Relaxed structures from a DFT study of an O vacancy in amorphous Ga-Zn oxide (Ga:Zn = 2:1)

They can include metastable forms and reference structures, such as a clean host or a free molecule. Learned potentials proposed many of the starting structures, and made any amorphous part.

A periodic cell (Ga48O95Zn24, charge +2), relaxed in r2SCAN:
167
Lattice="12.7739 0 0 0 12.7739 0 0 0 12.7739" pbc="T T T"
Ga 8.901 1.706 0.096
O 7.304 5.013 0.24
Ga 4.644 11.672 0.314
Ga 3.798 5.44 0.408
O 2.792 11.503 0.361
Ga 4.226 8.469 0.669
Ga 9.167 11.524 0.654
Ga 1.926 9.948 0.964
O 10.81 7.941 1.06
O 0.058 10.063 1.054
Ga 7.058 9.072 1.203
Zn 1.723 0.043 1.295
O 9.848 0.399 1.288
Ga 6.183 3.823 1.339
O 12.731 1.207 1.39
O 7.668 2.451 1.367
Ga 11.361 6.233 1.458
O 7.701 10.773 1.483
O 2.99 1.397 1.653
O 0.726 4.194 1.699
Zn 8.268 5.916 1.754
O 5.262 12.369 1.872
Zn 1.723 2.638 1.972
O 8.187 7.857 2.11
O 5.558 8.356 2.051
O 3.473 5.668 2.167
O 3.014 8.947 2.221
O 10.013 5.208 2.251
Ga 11.2 0.986 2.443
O 10.339 10.364 2.385
Ga 9.781 8.632 2.478
O 6.69 5.288 2.742
O 1.293 11.52 2.721
O 5.183 3.098 2.803
O 12.604 6.514 2.779
Ga 12.263 10.788 2.76
Zn 4.492 1.192 2.86
Ga 8.332 1.84 3.018
Ga 6.495 11.878 3.148
O 10.141 2.389 3.163
Zn 2.939 7.244 3.204
Ga 0.734 4.9 3.408
O 8.11 0.049 3.469
Zn 3.778 4.322 3.499
Zn 6.214 7.104 3.459
Zn 4.532 9.487 3.613
O 11.465 12.343 3.563
Ga 10.278 4.17 3.801
Zn 9.607 11.604 3.842
O 2.035 3.435 3.857
O 10.279 7.661 3.997
O 12.649 9.397 4.033
O 6.261 10.279 3.976
Zn 6.454 4.042 4.186
Ga 12.119 7.614 4.174
O 1.866 6.084 4.305
Ga 2.135 11.951 4.269
O 5.557 0.332 4.403
O 12.027 4.222 4.415
O 7.682 2.675 4.528
O 4.487 7.528 4.533
O 2.841 0.82 4.688
O 3.453 10.731 4.726
O 7.397 7.546 4.948
Zn 7.412 9.496 5.245
O 4.853 4.742 5.341
O 9.358 5.055 5.263
Ga 9.071 6.937 5.255
O 9.134 10.422 5.275
Zn 7.095 1 5.427
Ga 2.01 2.366 5.352
O 0.82 11.685 5.578
Ga 0.267 9.918 5.781
O 0.309 1.842 5.891
O 12.546 7.12 5.889
Zn 4.351 0.356 5.988
Ga 1.273 6.047 6.033
Ga 4.442 6.579 6.104
Ga 12.138 3.486 6.182
O 10.35 2.642 6.326
O 1.058 4.314 6.537
Ga 3.267 10.322 6.498
Ga 12.712 0.178 6.564
Ga 4.902 3.345 6.624
O 1.748 9.256 6.556
O 10.924 12.569 6.636
O 8.249 0.09 6.661
O 3.206 2.681 6.738
Ga 10.175 10.855 6.712
O 5.719 1.651 6.844
O 9.536 7.758 6.838
O 11.633 9.78 6.876
Ga 9.506 4.206 7.035
O 2.763 6.549 6.987
Ga 9.66 1.125 7.196
O 6.847 9.642 7.34
O 3.408 11.974 7.325
Zn 11.472 7.855 7.423
O 11.322 4.674 7.493
O 3.984 8.947 7.455
O 5.645 6.825 7.566
O 6.01 3.948 7.914
Ga 8.435 8.757 7.907
Ga 2.246 8.109 8.021
Zn 7.54 11.588 7.987
Zn 2.233 3.662 8.11
O 8.478 2.582 8.196
O 8.503 5.324 8.174
Ga 5.567 8.601 8.268
O 9.201 10.427 8.274
O 0.492 12.667 8.325
Ga 6.617 2.045 8.514
Ga 6.655 5.556 8.469
O 0.408 8.144 8.628
O 0.632 2.892 8.847
Ga 2.26 12.114 8.81
O 10.306 0.898 9.049
Ga 12.224 4.239 9.065
O 6.965 0.25 9.158
O 10.795 7.193 9.242
O 7.807 7.701 9.272
Ga 9.188 6.463 9.531
O 2.088 10.416 9.512
O 3.233 4.42 9.61
Ga 11.829 12.73 9.584
O 2.795 7.475 9.699
Zn 0.223 9.906 9.706
Ga 9.524 2.412 9.756
O 11.441 10.987 9.808
O 2.694 0.735 9.909
O 5.6 2.346 10.049
O 0.421 5.59 10.003
O 5.169 9.069 9.991
O 10.828 3.641 10.07
Ga 12.399 7.264 10.106
Ga 2.324 5.836 10.29
Zn 1.242 1.904 10.374
O 6.414 5.293 10.359
Zn 9.643 10.591 10.371
Zn 4.431 0.951 10.478
Zn 3.215 9.182 10.619
O 7.641 10.717 10.551
Zn 4.807 3.961 10.653
Ga 7.076 12.47 10.909
O 12.53 0.695 11.093
O 9.163 5.573 11.132
O 8.325 2.661 11.172
Ga 6.453 9.487 11.198
Ga 7.762 4.397 11.333
O 12.465 8.637 11.289
O 5.361 12.509 11.6
Zn 10.604 4.421 11.836
O 0.7 3.002 11.945
Zn 6.456 6.612 11.979
O 8.423 0.069 12.087
O 2.247 5.529 12.143
O 7.33 8.284 12.264
O 10.12 10.394 12.298
O 2.683 8.861 12.429
Ga 12.149 1.813 12.486
O 4.661 6.913 12.517
O 11.924 5.591 12.608
O 10.529 2.654 12.714
O 4.839 3.981 12.722
Ga 0.74 4.656 12.69
Ga 11.536 9.278 12.725
O 5.322 9.945 12.721

A periodic cell (Ga48O95Zn24, charge +2), relaxed in HSE06:
167
Lattice="12.7739 0 0 0 12.7739 0 0 0 12.7739" pbc="T T T"
Ga 8.896 1.712 0.093
O 7.314 5.014 0.229
Ga 4.664 11.661 0.324
Ga 3.798 5.434 0.402
O 2.816 11.477 0.384
Ga 9.16 11.536 0.616
Ga 4.246 8.468 0.667
Ga 1.939 9.919 0.95
O 10.835 7.938 1.054
O 0.082 10.059 1.062
Ga 7.083 9.061 1.189
Zn 1.752 0.012 1.313
O 9.842 0.399 1.277
Ga 6.191 3.831 1.326
O 12.718 1.224 1.408
O 7.668 2.453 1.363
O 7.734 10.749 1.449
Ga 11.378 6.233 1.458
O 2.961 1.404 1.674
O 0.726 4.2 1.709
Zn 8.28 5.909 1.744
O 5.276 12.374 1.874
Zn 1.629 2.584 2.017
O 5.579 8.367 2.041
O 8.213 7.85 2.087
O 10.027 5.211 2.247
O 3.473 5.654 2.156
O 3.028 8.935 2.214
Ga 11.181 0.979 2.443
O 10.369 10.341 2.401
Ga 9.8 8.621 2.466
O 6.695 5.285 2.725
Zn 4.496 1.206 2.829
O 5.185 3.104 2.783
O 12.603 6.513 2.788
Ga 12.269 10.784 2.772
O 1.28 11.538 2.751
Ga 8.323 1.838 3.013
O 10.129 2.39 3.158
Zn 2.953 7.225 3.197
Ga 6.462 11.907 3.196
Ga 0.731 4.898 3.411
Zn 6.22 7.107 3.443
O 8.095 0.05 3.457
Zn 3.758 4.295 3.473
Zn 4.519 9.49 3.62
O 11.45 12.341 3.554
Ga 10.285 4.171 3.788
Zn 9.592 11.589 3.817
O 2.019 3.422 3.866
O 10.292 7.663 3.992
O 12.665 9.394 4.043
O 6.244 10.294 3.979
Zn 6.441 4.044 4.167
Ga 12.128 7.619 4.177
O 1.864 6.075 4.3
Ga 2.119 11.958 4.297
O 5.54 0.354 4.415
O 12.025 4.21 4.413
O 7.67 2.677 4.513
O 4.493 7.519 4.527
O 2.814 0.822 4.727
O 3.437 10.737 4.743
O 7.413 7.552 4.923
O 9.373 5.063 5.249
Ga 9.081 6.945 5.238
Zn 7.406 9.499 5.234
O 4.858 4.734 5.344
O 9.119 10.44 5.28
Zn 7.086 1.027 5.438
Ga 1.999 2.378 5.375
O 0.801 11.689 5.596
Ga 0.264 9.921 5.788
O 0.302 1.845 5.916
O 12.558 7.116 5.885
Zn 4.33 0.383 6.008
Ga 1.278 6.04 6.025
Ga 4.446 6.565 6.092
Ga 12.139 3.486 6.18
O 10.342 2.651 6.351
O 1.061 4.309 6.529
Ga 3.257 10.333 6.514
Ga 12.7 0.181 6.582
Ga 4.905 3.36 6.642
O 1.741 9.273 6.574
O 8.24 0.104 6.668
O 3.212 2.698 6.743
Ga 10.166 10.86 6.71
O 10.914 12.572 6.658
O 9.53 7.75 6.828
O 5.715 1.667 6.853
O 11.614 9.776 6.854
Ga 9.529 4.232 7.015
O 2.766 6.56 6.967
Ga 9.649 1.131 7.215
O 6.845 9.628 7.335
O 3.4 11.978 7.343
Zn 11.471 7.858 7.413
O 11.34 4.675 7.487
O 5.646 6.825 7.55
O 3.973 8.959 7.467
O 6.008 3.961 7.927
Ga 8.431 8.748 7.893
Ga 2.243 8.106 8.013
Zn 7.539 11.585 7.979
Zn 2.236 3.662 8.121
O 8.461 2.556 8.219
O 8.515 5.306 8.164
Ga 5.56 8.598 8.256
O 9.192 10.415 8.267
O 0.488 12.68 8.338
Ga 6.616 2.033 8.523
Ga 6.668 5.568 8.46
O 0.406 8.156 8.625
Ga 2.254 12.124 8.825
O 0.642 2.908 8.868
O 10.31 0.909 9.06
Ga 12.228 4.245 9.067
O 6.933 0.227 9.161
O 10.795 7.196 9.234
O 7.809 7.668 9.239
Ga 9.198 6.451 9.517
O 2.084 10.438 9.538
O 3.234 4.443 9.608
Ga 11.824 12.736 9.593
O 2.779 7.475 9.691
Zn 0.225 9.912 9.718
Ga 9.522 2.419 9.759
O 11.44 10.996 9.799
O 2.694 0.736 9.926
O 5.589 2.338 10.041
O 0.416 5.605 9.995
O 5.183 9.057 9.982
O 10.825 3.649 10.054
Ga 12.397 7.277 10.092
O 6.429 5.294 10.349
Ga 2.314 5.841 10.295
Zn 1.235 1.898 10.389
Zn 9.653 10.58 10.371
Zn 4.434 0.94 10.494
Zn 4.819 3.969 10.627
Zn 3.22 9.179 10.607
O 7.648 10.712 10.568
Ga 7.074 12.46 10.907
O 12.521 0.694 11.105
O 9.172 5.57 11.117
O 8.33 2.673 11.174
Ga 6.452 9.486 11.196
Ga 7.771 4.405 11.325
O 12.458 8.636 11.287
O 5.37 12.506 11.616
Zn 10.614 4.419 11.827
O 0.694 2.996 11.962
Zn 6.449 6.604 11.971
O 8.421 0.08 12.074
O 2.246 5.518 12.141
O 7.322 8.276 12.25
O 10.147 10.406 12.299
O 2.703 8.848 12.424
Ga 12.146 1.81 12.496
O 4.664 6.906 12.529
O 11.932 5.573 12.619
O 10.525 2.645 12.699
O 4.853 3.992 12.714
Ga 0.748 4.647 12.705
Ga 11.553 9.285 12.733
O 5.326 9.943 12.711

A periodic cell (Ga48O95Zn24, charge +2), relaxed in r2SCAN:
167
Lattice="12.7739 0 0 0 12.7739 0 0 0 12.7739" pbc="T T T"
Ga 11.545 9.316 0.015
O 5.379 9.919 0.023
Ga 9.039 1.656 0.105
O 7.115 4.877 0.331
Ga 3.608 5.486 0.376
O 2.852 11.563 0.424
Ga 4.693 11.656 0.352
Ga 9.106 11.489 0.591
Ga 4.242 8.481 0.731
Zn 3.834 2.626 0.754
O 10.766 7.943 1.017
O 0.1 10.01 1.113
Ga 1.983 10.029 1.079
O 9.905 0.264 1.247
O 12.748 0.873 1.192
Ga 7.092 8.986 1.248
Zn 1.753 0.138 1.345
Ga 11.541 6.326 1.273
O 8.007 2.438 1.496
O 7.752 10.687 1.528
Zn 8.439 5.891 1.694
O 3.085 1.37 1.766
Ga 6.677 3.76 1.79
O 0.153 4.098 1.755
O 10.209 5.098 1.813
O 5.406 12.364 1.864
O 8.233 7.771 2.144
O 5.607 8.229 2.087
O 3.261 5.517 2.168
Ga 11.356 0.66 2.329
O 5.136 2.996 2.325
O 3.092 8.937 2.284
O 10.429 10.199 2.512
O 12.714 6.567 2.647
Ga 9.837 8.497 2.575
Ga 11.231 3.838 2.716
O 1.399 11.425 2.713
Ga 12.35 10.624 2.839
Zn 4.534 1.039 2.998
O 10.506 2.182 3.025
O 7.056 5.21 2.952
Ga 8.654 1.743 3.119
Ga 6.628 11.827 3.125
Zn 2.987 7.194 3.224
Ga 1.006 4.84 3.312
Zn 4.059 4.215 3.499
Zn 6.314 7.063 3.54
O 8.258 12.735 3.485
O 11.581 12.183 3.609
Zn 4.593 9.445 3.653
O 2.246 3.534 3.861
Zn 9.694 11.465 3.873
O 6.319 10.246 3.963
O 10.323 7.456 4.06
O 12.755 9.274 4.112
Ga 12.208 7.463 4.179
O 12.119 4.29 4.281
O 1.753 6.235 4.322
Ga 2.184 11.87 4.285
O 5.621 0.244 4.432
O 7.76 2.555 4.453
O 4.508 7.487 4.565
O 2.891 0.752 4.689
Zn 7.218 4.374 4.75
O 3.482 10.652 4.782
O 7.42 7.648 4.998
O 5.236 4.377 5.079
Ga 2.037 2.358 5.221
Zn 7.425 9.567 5.335
Zn 7.126 0.997 5.426
Ga 9.04 6.945 5.391
O 9.183 10.399 5.37
O 0.862 11.621 5.581
O 8.77 5.13 5.673
O 0.315 1.863 5.76
Ga 0.311 9.843 5.851
Zn 4.379 0.317 6.026
Ga 12.044 3.531 6.034
O 12.555 7.173 5.97
Ga 1.249 6.05 6.055
O 10.338 2.69 6.374
Ga 4.331 7.191 6.358
Ga 12.765 0.202 6.473
Ga 4.933 3.279 6.489
O 0.956 4.337 6.518
Ga 3.343 10.299 6.565
O 10.976 12.596 6.637
O 8.287 0.113 6.676
O 3.195 2.707 6.655
O 1.794 9.308 6.776
Ga 10.245 10.882 6.769
O 5.728 1.586 6.858
O 11.672 9.782 6.939
O 9.546 7.783 6.951
O 2.668 6.656 7.067
Ga 9.701 1.149 7.178
Ga 9.416 4.242 7.184
O 4.278 8.887 7.246
O 11.238 4.772 7.43
O 6.937 9.707 7.411
O 3.482 11.929 7.394
Zn 11.429 7.838 7.509
O 5.664 6.837 7.685
O 5.901 3.897 7.92
Zn 2.147 3.647 7.995
Ga 8.517 8.83 8.019
Zn 7.573 11.625 7.984
O 8.441 2.625 8.214
Ga 1.985 8.081 8.177
O 0.525 12.675 8.247
O 9.265 10.506 8.345
Ga 5.737 8.611 8.396
Ga 6.59 2.035 8.515
O 8.425 5.319 8.473
Ga 6.578 5.465 8.507
O 0.545 2.892 8.789
O 0.22 8.128 8.755
Ga 2.243 12.083 8.81
O 10.295 0.929 9.035
Ga 12.149 4.259 8.97
O 6.965 0.245 9.18
O 7.731 7.883 9.394
O 3.059 4.463 9.512
O 10.609 7.29 9.465
O 2.069 10.379 9.524
Ga 11.847 12.757 9.482
Ga 9.509 2.437 9.757
Ga 9.017 6.53 9.771
O 2.713 7.497 9.768
Zn 0.195 9.894 9.827
O 11.47 11.036 9.841
O 2.71 0.728 9.867
O 0.331 5.616 9.879
O 10.751 3.735 10.039
O 5.14 9.137 10.036
O 5.61 2.339 10.08
Zn 1.272 1.946 10.274
Ga 2.169 5.829 10.306
Ga 12.233 7.209 10.279
Zn 4.448 0.904 10.433
Zn 4.649 3.946 10.42
O 6.31 5.246 10.422
Zn 9.679 10.608 10.389
O 7.658 10.698 10.647
Zn 3.195 9.195 10.691
Ga 7.069 12.451 10.921
O 12.586 0.728 10.953
O 8.367 2.638 11.236
Ga 6.479 9.435 11.241
O 8.996 5.567 11.347
Ga 7.629 4.307 11.4
O 12.477 8.638 11.375
O 5.361 12.511 11.621
Zn 10.536 4.428 11.86
O 0.842 2.924 11.974
O 8.398 0.066 12.113
Zn 6.364 6.53 12.059
O 2.019 5.627 12.184
O 7.297 8.182 12.306
O 10.126 10.386 12.305
Ga 12.259 1.729 12.424
O 4.325 3.958 12.39
O 11.969 5.655 12.378
O 2.709 8.933 12.51
O 4.583 6.9 12.574
O 10.657 2.615 12.702
Ga 0.648 4.533 12.749

A periodic cell (Ga48O95Zn24, charge +2), relaxed in HSE06:
167
Lattice="12.7739 0 0 0 12.7739 0 0 0 12.7739" pbc="T T T"
Ga 11.553 9.313 0.027
O 5.375 9.923 0.016
Ga 9.036 1.654 0.097
O 7.118 4.872 0.321
Ga 3.612 5.487 0.369
O 2.861 11.553 0.445
Ga 4.697 11.655 0.354
Ga 9.098 11.491 0.573
Ga 4.253 8.482 0.729
Zn 3.842 2.625 0.758
O 10.791 7.934 1.026
O 0.112 10.005 1.119
Ga 1.992 10.019 1.078
O 9.895 0.26 1.24
O 12.741 0.858 1.182
Ga 7.106 8.976 1.239
Ga 11.547 6.312 1.293
Zn 1.753 0.133 1.359
O 8.007 2.433 1.487
O 7.768 10.668 1.511
Zn 8.445 5.882 1.698
O 3.093 1.36 1.762
Ga 6.683 3.757 1.778
O 0.155 4.094 1.778
O 10.215 5.096 1.844
O 5.427 12.361 1.855
O 8.25 7.764 2.122
O 5.62 8.231 2.076
O 3.3 5.513 2.161
Ga 11.349 0.649 2.314
O 5.148 2.992 2.31
O 3.102 8.928 2.279
O 10.448 10.177 2.525
Ga 9.845 8.486 2.567
Ga 11.232 3.829 2.73
O 12.706 6.554 2.675
O 1.399 11.425 2.728
Ga 12.359 10.618 2.843
O 7.058 5.2 2.941
Zn 4.552 1.036 2.979
O 10.505 2.172 3.006
Ga 8.656 1.727 3.101
Ga 6.621 11.831 3.137
Zn 2.996 7.176 3.218
Ga 0.994 4.815 3.342
Zn 4.061 4.203 3.494
Zn 6.311 7.064 3.532
O 8.256 12.726 3.469
O 11.576 12.177 3.591
Zn 4.583 9.446 3.661
O 2.245 3.52 3.869
Zn 9.694 11.452 3.859
O 6.308 10.251 3.962
O 10.32 7.46 4.063
O 12.764 9.274 4.12
Ga 12.198 7.473 4.184
O 12.117 4.268 4.294
O 1.771 6.205 4.32
Ga 2.178 11.87 4.299
O 5.621 0.245 4.431
O 7.782 2.543 4.44
O 4.506 7.488 4.57
O 2.883 0.746 4.71
Zn 7.231 4.356 4.733
O 3.47 10.654 4.798
O 7.427 7.651 4.978
O 5.25 4.347 5.065
Ga 2.04 2.352 5.233
Zn 7.423 9.567 5.327
Zn 7.125 1.007 5.423
Ga 9.036 6.943 5.386
O 9.17 10.421 5.376
O 0.851 11.627 5.586
O 8.769 5.133 5.675
O 0.322 1.868 5.785
Ga 0.316 9.85 5.854
Zn 4.376 0.322 6.03
Ga 1.255 6.052 6.046
O 12.566 7.173 5.962
Ga 12.048 3.53 6.05
O 10.34 2.695 6.393
Ga 4.327 7.214 6.362
Ga 12.76 0.204 6.481
Ga 4.935 3.283 6.489
O 0.951 4.351 6.528
Ga 3.342 10.307 6.58
O 10.973 12.598 6.647
O 8.283 0.13 6.685
O 3.197 2.727 6.657
O 1.791 9.328 6.799
Ga 10.239 10.888 6.768
O 5.726 1.593 6.855
O 9.536 7.788 6.939
O 11.661 9.784 6.913
O 2.662 6.682 7.057
Ga 9.701 1.154 7.184
Ga 9.421 4.25 7.182
O 4.292 8.901 7.24
O 11.241 4.767 7.437
O 6.94 9.705 7.411
O 3.477 11.932 7.405
Zn 11.421 7.849 7.489
O 5.657 6.841 7.684
O 5.903 3.905 7.912
Zn 2.152 3.665 8
Ga 8.516 8.831 8.013
Zn 7.578 11.629 7.983
O 8.433 2.628 8.221
Ga 1.962 8.079 8.176
O 9.263 10.502 8.342
O 0.52 12.685 8.251
Ga 5.744 8.611 8.395
Ga 6.589 2.034 8.51
O 8.422 5.32 8.463
Ga 6.577 5.468 8.499
O 0.203 8.146 8.745
O 0.559 2.92 8.811
Ga 2.235 12.092 8.816
O 10.294 0.941 9.034
Ga 12.149 4.27 8.979
O 6.947 0.24 9.183
O 7.729 7.876 9.375
O 3.058 4.498 9.515
O 10.594 7.302 9.457
O 2.061 10.402 9.545
Ga 11.84 12.765 9.481
Ga 9.504 2.444 9.754
Ga 9.011 6.529 9.76
O 2.679 7.506 9.767
Zn 0.195 9.91 9.846
O 11.465 11.048 9.838
O 2.709 0.728 9.874
O 0.313 5.638 9.889
O 10.747 3.737 10.03
O 5.145 9.135 10.031
O 5.59 2.339 10.054
Zn 1.268 1.944 10.283
Ga 2.151 5.838 10.322
Ga 12.219 7.235 10.254
Zn 4.458 0.886 10.417
Zn 4.646 3.952 10.414
O 6.319 5.243 10.412
Zn 9.683 10.6 10.396
Zn 3.193 9.198 10.686
O 7.657 10.697 10.657
O 12.577 0.736 10.947
Ga 7.066 12.447 10.92
O 8.366 2.644 11.23
Ga 6.47 9.444 11.244
O 8.998 5.564 11.331
Ga 7.633 4.311 11.393
O 12.463 8.64 11.373
O 5.363 12.511 11.626
Zn 10.542 4.426 11.849
O 0.84 2.917 11.995
Zn 6.355 6.527 12.05
O 8.397 0.069 12.103
O 2.014 5.615 12.194
O 7.281 8.182 12.295
O 10.139 10.386 12.313
Ga 12.257 1.723 12.424
O 4.31 3.958 12.382
O 11.97 5.625 12.413
O 2.721 8.936 12.512
O 4.581 6.901 12.574
O 10.652 2.601 12.681
Ga 0.65 4.521 12.772

A periodic cell (Ga48O95Zn24, charge +2), relaxed in r2SCAN:
167
Lattice="12.7739 0 0 0 12.7739 0 0 0 12.7739" pbc="T T T"
Ga 11.507 9.329 0.034
Ga 8.995 1.659 0.119
O 5.401 9.881 0.084
O 7.07 4.866 0.357
Ga 3.519 5.496 0.409
Ga 4.7 11.604 0.372
O 2.847 11.572 0.455
Ga 9.075 11.501 0.616
Ga 4.205 8.506 0.735
Zn 3.784 2.645 0.79
O 10.696 7.964 1.023
O 0.066 10.015 1.124
Ga 1.948 10.043 1.075
O 12.718 0.88 1.194
Ga 6.981 9.047 1.214
Zn 1.731 0.149 1.347
O 9.864 0.283 1.272
Ga 11.481 6.351 1.276
O 7.968 2.443 1.512
O 7.73 10.706 1.567
Zn 8.395 5.937 1.711
O 3.024 1.405 1.817
Ga 6.65 3.765 1.832
O 0.11 4.123 1.76
O 10.158 5.114 1.818
O 5.382 12.39 1.871
O 8.151 7.817 2.149
O 5.549 8.229 2.12
O 3.129 5.512 2.196
Ga 11.328 0.683 2.339
O 3.034 8.946 2.282
O 5.092 3.027 2.354
O 10.39 10.218 2.517
O 12.654 6.591 2.648
Ga 9.759 8.527 2.581
Ga 11.194 3.869 2.734
O 1.346 11.45 2.715
Ga 12.31 10.639 2.844
Zn 4.497 1.051 3.007
O 10.478 2.206 3.039
O 7.028 5.229 2.973
Ga 8.627 1.764 3.136
Ga 6.594 11.85 3.139
Zn 2.927 7.222 3.238
Ga 0.986 4.878 3.299
Zn 4.015 4.237 3.528
Zn 6.298 7.095 3.544
O 8.218 12.763 3.517
Zn 4.552 9.451 3.648
O 11.543 12.202 3.618
O 2.203 3.574 3.9
Zn 9.656 11.489 3.872
O 6.261 10.279 3.991
O 10.259 7.486 4.077
O 12.705 9.286 4.117
Ga 12.151 7.475 4.188
O 12.082 4.326 4.293
O 1.676 6.286 4.34
Ga 2.134 11.899 4.28
O 5.579 0.275 4.449
O 7.716 2.591 4.452
O 4.459 7.483 4.566
O 2.841 0.772 4.715
Zn 7.178 4.408 4.777
O 3.425 10.668 4.76
O 7.368 7.674 5.03
O 5.193 4.408 5.11
Ga 1.991 2.38 5.24
Zn 7.389 9.593 5.337
Zn 7.085 1.038 5.435
Ga 8.992 6.979 5.426
O 9.137 10.43 5.375
O 0.822 11.634 5.587
O 8.717 5.165 5.716
O 0.267 1.891 5.771
Ga 0.252 9.858 5.852
Zn 4.343 0.34 6.038
Ga 11.991 3.563 6.042
O 12.482 7.189 5.988
Ga 1.183 6.073 6.071
O 10.287 2.726 6.385
Ga 4.277 7.178 6.35
Ga 12.735 0.223 6.475
Ga 4.888 3.298 6.513
O 0.897 4.363 6.548
Ga 3.261 10.331 6.538
O 10.945 12.621 6.646
O 8.248 0.164 6.691
O 3.15 2.73 6.675
O 1.731 9.325 6.782
Ga 10.207 10.909 6.768
O 5.691 1.609 6.883
O 11.62 9.795 6.947
O 9.476 7.811 7.002
O 2.617 6.668 7.078
Ga 9.678 1.179 7.184
Ga 9.361 4.279 7.226
O 4.201 8.906 7.194
O 6.897 9.732 7.434
O 3.449 11.941 7.393
O 11.183 4.798 7.459
Zn 11.379 7.857 7.539
O 5.623 6.878 7.705
O 5.851 3.919 7.946
Zn 2.102 3.672 8.013
Zn 7.553 11.675 7.996
Ga 8.473 8.881 8.064
O 8.397 2.679 8.248
Ga 1.944 8.104 8.184
O 0.508 12.704 8.246
Ga 5.621 8.679 8.335
O 9.231 10.556 8.345
Ga 6.55 2.052 8.547
O 8.358 5.404 8.504
Ga 6.508 5.486 8.543
O 0.505 2.91 8.81
O 0.186 8.151 8.777
Ga 2.223 12.107 8.819
O 10.267 0.955 9.041
Ga 12.111 4.281 8.988
O 6.928 0.258 9.215
Ga 11.832 0.017 9.477
O 3.027 4.49 9.524
O 10.585 7.289 9.484
O 2.066 10.399 9.532
O 7.764 8.012 9.558
Ga 9.476 2.455 9.78
Ga 8.993 6.552 9.832
O 2.701 7.528 9.766
O 11.471 11.063 9.827
O 2.691 0.753 9.875
O 0.306 5.638 9.885
Zn 0.192 9.912 9.856
O 5.168 9.14 10.031
O 5.567 2.355 10.108
O 10.71 3.761 10.057
Zn 1.251 1.969 10.289
Ga 2.143 5.862 10.313
Ga 12.206 7.224 10.303
Zn 9.697 10.671 10.398
Zn 4.425 0.901 10.474
Zn 4.596 3.952 10.453
O 6.259 5.261 10.455
O 7.699 10.696 10.647
Zn 3.22 9.222 10.695
Ga 7.029 12.411 10.948
O 12.565 0.743 10.959
Ga 6.726 9.202 11.006
O 8.329 2.646 11.254
Ga 7.583 4.311 11.419
O 8.954 5.568 11.385
O 12.442 8.659 11.391
O 5.328 12.491 11.64
Zn 10.491 4.429 11.89
O 0.801 2.946 11.983
O 8.362 0.065 12.128
O 1.957 5.659 12.186
Zn 6.284 6.486 12.163
O 7.286 8.111 12.342
O 10.111 10.422 12.319
Ga 12.226 1.741 12.431
O 4.253 3.976 12.418
O 11.916 5.681 12.38
O 2.684 8.965 12.497
O 4.511 6.897 12.616
O 10.618 2.615 12.708
Ga 0.593 4.557 12.75
